Relaxed structures: P-3m1 MgBr2(0001) on P-3m1 Ho2O2Se(0001)

1 cell of MgBr2(0001) on 1 of Ho2O2Se(0001), with [1-210] along [11-20]; the film is strained by −0.9% and −0.9% in the plane and +1.0% along its normal. The learned potential PET-MAD placed the film on the substrate, for up to three pairs of terminations. DFT then relaxed up to 6 Å on each side of the interface, with the rest of the substrate held and the rest of the film rigid, and the same atoms of each slab alone.

The interface (6 Br, 6 Ho, 3 Mg, 6 O and 3 Se atoms), relaxed in r2SCAN+rVV10:
24
Lattice="3.7897 0 0 -1.8948 3.282 0 0 0 50.4" pbc="T T F"
O 0 2.188 6.654
Ho 1.894 1.093 7.23
Se -0.001 0.002 9.229
Ho -0.004 2.187 11.229
O 1.895 1.094 11.811
O 0 2.188 13.502
Ho 1.895 1.094 14.064
Se 0 0 16.028
Ho 0 2.188 17.993
O 1.895 1.094 18.555
O 0 2.188 20.246
Ho 1.895 1.095 20.806
Se 0 0.004 22.772
Ho 0.001 2.195 24.733
O 1.896 1.102 25.302
Br 0.001 2.243 28.1
Mg 1.895 1.151 29.6
Br 0.001 0.059 31.117
Br 0.013 2.294 34.408
Mg 1.908 1.2 35.92
Br 0.013 0.106 37.433
Br 0.015 2.289 40.739
Mg 1.908 1.194 42.249
Br 0.015 0.103 43.766

The strained slab of P-3m1 MgBr2(0001) alone (6 Br and 3 Mg atoms), relaxed in r2SCAN+rVV10:
9
Lattice="3.7897 0 0 -1.8948 3.282 0 0 0 28.8" pbc="T T F"
Br 0.013 2.35 6.559
Mg 1.906 1.258 8.076
Br 0.014 0.162 9.586
Br 0.017 2.357 12.883
Mg 1.912 1.262 14.395
Br 0.017 0.169 15.908
Br 0.019 2.352 19.214
Mg 1.912 1.256 20.724
Br 0.018 0.165 22.241
